Relaxed structures: R-3 ZnSnF6(01-12) on P63/mmc MoSe2(0001)

2 cells of ZnSnF6(01-12) on 6 of MoSe2(0001), with [01-1-1] along [1-100]; the film is strained by +4.5% and −0.7% in the plane and +0.0% along its normal. The learned potential PET-MAD placed the film on the substrate, for up to three pairs of terminations. DFT then relaxed up to 6 Å on each side of the interface, with the rest of the substrate held and the rest of the film rigid, and the same atoms of each slab alone.

The interface (60 F, 24 Mo, 48 Se, 10 Sn and 10 Zn atoms), relaxed in r2SCAN+rVV10:
152
Lattice="0 5.733 0 -9.9299 0 0 0 0 57.6" pbc="T T F"
Se -8.27 0.955 6.843
Se -4.96 0.955 6.843
Se -1.65 0.955 6.843
Se -9.925 3.822 6.843
Se -6.615 3.822 6.843
Se -3.305 3.822 6.843
Mo -9.927 1.91 8.498
Mo -6.617 1.91 8.498
Mo -3.307 1.91 8.498
Mo -8.272 4.777 8.498
Mo -4.962 4.777 8.498
Mo -1.652 4.777 8.498
Se -8.273 0.954 10.147
Se -4.963 0.954 10.147
Se -1.653 0.954 10.147
Se -9.928 3.821 10.147
Se -6.617 3.821 10.147
Se -3.308 3.821 10.147
Se -6.62 1.911 13.432
Se -3.31 1.911 13.432
Se 0 1.911 13.432
Se -8.275 4.777 13.432
Se -4.965 4.777 13.432
Se -1.655 4.777 13.432
Mo -8.275 0.956 15.091
Mo -4.965 0.956 15.091
Mo -1.655 0.956 15.091
Mo -6.62 3.822 15.091
Mo -3.31 3.822 15.091
Mo 0 3.822 15.091
Se -6.62 1.911 16.75
Se -3.31 1.911 16.75
Se 0 1.911 16.75
Se -8.275 4.777 16.75
Se -4.965 4.777 16.75
Se -1.655 4.777 16.75
Se -8.275 0.956 19.995
Se -4.965 0.956 19.995
Se -1.655 0.956 19.995
Se -6.62 3.822 19.995
Se -3.31 3.822 19.995
Se 0 3.822 19.995
Mo -6.62 1.911 21.654
Mo -3.31 1.911 21.654
Mo 0 1.911 21.654
Mo -8.275 4.777 21.654
Mo -4.965 4.777 21.654
Mo -1.655 4.777 21.654
Se -8.275 0.956 23.313
Se -4.965 0.956 23.313
Se -1.655 0.956 23.313
Se -6.62 3.822 23.313
Se -3.31 3.822 23.313
Se 0 3.822 23.313
Se -9.912 1.89 26.542
Se -6.601 1.888 26.542
Se -3.292 1.883 26.542
Se -4.946 4.742 26.545
Se -1.637 4.745 26.546
Se -8.256 4.753 26.547
Mo -8.256 0.937 28.196
Mo -4.948 0.92 28.193
Mo -1.634 0.925 28.193
Mo -9.912 3.797 28.205
Mo -6.6 3.795 28.206
Mo -3.291 3.791 28.207
Se -3.294 1.865 29.841
Se -8.256 4.77 29.847
Se -9.916 1.882 29.856
Se -6.594 1.877 29.853
Se -4.946 4.748 29.862
Se -1.635 4.754 29.858
F -8.062 3.101 32.315
F -3.019 3.391 32.355
F -9.893 4.972 33.528
F -5.371 2.212 33.589
F -0.429 2.155 33.636
F -4.882 5.041 33.602
Sn -8.812 3.355 34.04
Sn -3.829 3.392 34.069
Zn -1.316 0.495 34.249
Zn -6.271 0.553 34.234
F -7.35 4.635 34.524
F -7.835 1.695 34.64
F -2.892 1.677 34.561
F -2.363 4.61 34.698
F -4.503 3.519 35.931
F -9.442 3.558 35.912
F -5.493 0.704 36.042
F -0.525 0.703 36.045
F -7.173 2.573 37.321
F -2.21 2.569 37.309
F -7.805 5.519 37.316
F -2.848 5.524 37.334
Zn -8.747 3.759 37.804
Zn -3.782 3.758 37.808
Sn -6.255 0.894 37.85
Sn -1.291 0.894 37.851
F -9.657 1.997 38.349
F -4.692 1.997 38.349
F -5.357 4.931 38.346
F -0.393 4.931 38.346
F -6.969 1.122 39.666
F -2.004 1.122 39.666
F -8.026 4.027 39.678
F -3.061 4.027 39.678
F -9.637 0.215 40.997
F -4.673 0.215 40.997
F -5.343 3.154 40.992
F -0.378 3.154 40.992
Zn -6.256 1.382 41.512
Zn -1.291 1.382 41.512
Sn -8.74 4.247 41.513
Sn -3.775 4.247 41.513
F -7.84 2.549 42.028
F -2.875 2.549 42.028
F -7.175 5.348 42.031
F -2.21 5.348 42.031
F -9.451 4.473 43.347
F -4.487 4.473 43.347
F -5.544 1.645 43.359
F -0.579 1.645 43.359
F -7.825 0.772 44.673
F -2.861 0.772 44.673
F -7.155 3.566 44.678
F -2.19 3.566 44.678
Sn -6.257 1.865 45.194
Sn -1.292 1.865 45.194
Zn -8.738 4.733 45.194
Zn -3.773 4.733 45.194
F -5.34 0.183 45.716
F -0.375 0.183 45.716
F -9.669 2.978 45.714
F -4.705 2.978 45.714
F -7.037 2.055 46.992
F -2.072 2.055 46.992
F -8.069 4.949 47.114
F -3.104 4.949 47.114
F -9.658 1.05 48.444
F -4.693 1.05 48.444
F -5.203 3.845 48.43
F -0.238 3.845 48.43
Zn -6.252 2.209 48.801
Zn -1.287 2.209 48.801
Sn -8.701 5.092 49.001
Sn -3.736 5.092 49.001
F -7.153 0.559 49.417
F -2.189 0.559 49.417
F -7.636 3.446 49.465
F -2.671 3.446 49.465
F -9.446 5.218 50.743
F -4.481 5.218 50.743

The strained slab of R-3 ZnSnF6(01-12) alone (60 F, 10 Sn and 10 Zn atoms), relaxed in r2SCAN+rVV10:
80
Lattice="0 5.733 0 -9.9299 0 0 0 0 32" pbc="T T F"
F -8.052 3.268 6.77
F -3.086 3.269 6.77
F -5.361 2.2 8.117
F -0.397 2.2 8.117
F -9.836 5.034 8.068
F -4.871 5.034 8.068
Sn -8.772 3.389 8.516
Sn -3.807 3.39 8.516
Zn -6.245 0.54 8.745
Zn -1.28 0.541 8.745
F -7.819 1.702 9.07
F -2.854 1.702 9.069
F -7.305 4.631 9.082
F -2.34 4.631 9.082
F -9.409 3.545 10.397
F -4.444 3.545 10.397
F -5.471 0.707 10.548
F -0.506 0.707 10.547
F -7.159 2.571 11.815
F -2.194 2.571 11.815
F -7.793 5.523 11.819
F -2.828 5.523 11.819
Zn -8.736 3.759 12.292
Zn -3.771 3.759 12.292
Sn -6.242 0.895 12.35
Sn -1.277 0.895 12.35
F -9.643 1.998 12.847
F -4.678 1.998 12.847
F -5.343 4.932 12.844
F -0.379 4.932 12.844
F -6.955 1.123 14.163
F -1.99 1.123 14.163
F -8.012 4.028 14.176
F -3.047 4.028 14.176
F -9.623 0.215 15.495
F -4.659 0.215 15.495
F -5.329 3.155 15.49
F -0.364 3.155 15.49
Zn -6.242 1.383 16.01
Zn -1.277 1.383 16.01
Sn -8.726 4.248 16.011
Sn -3.761 4.248 16.011
F -7.826 2.55 16.525
F -2.861 2.55 16.525
F -7.161 5.348 16.528
F -2.196 5.348 16.528
F -9.438 4.473 17.844
F -4.473 4.473 17.844
F -5.53 1.646 17.857
F -0.565 1.646 17.857
F -7.811 0.772 19.171
F -2.846 0.772 19.171
F -7.141 3.566 19.176
F -2.176 3.566 19.176
Sn -6.243 1.866 19.692
Sn -1.278 1.866 19.692
Zn -8.724 4.734 19.691
Zn -3.759 4.734 19.691
F -5.326 0.184 20.214
F -0.361 0.184 20.214
F -9.655 2.978 20.212
F -4.691 2.978 20.212
F -7.023 2.056 21.49
F -2.058 2.056 21.49
F -8.055 4.949 21.612
F -3.09 4.949 21.612
F -9.644 1.05 22.941
F -4.679 1.05 22.941
F -5.189 3.846 22.928
F -0.224 3.846 22.928
Zn -6.238 2.21 23.299
Zn -1.273 2.21 23.299
Sn -8.687 5.093 23.498
Sn -3.722 5.093 23.498
F -7.139 0.56 23.915
F -2.175 0.56 23.915
F -7.622 3.447 23.963
F -2.657 3.447 23.963
F -9.432 5.219 25.241
F -4.467 5.219 25.241
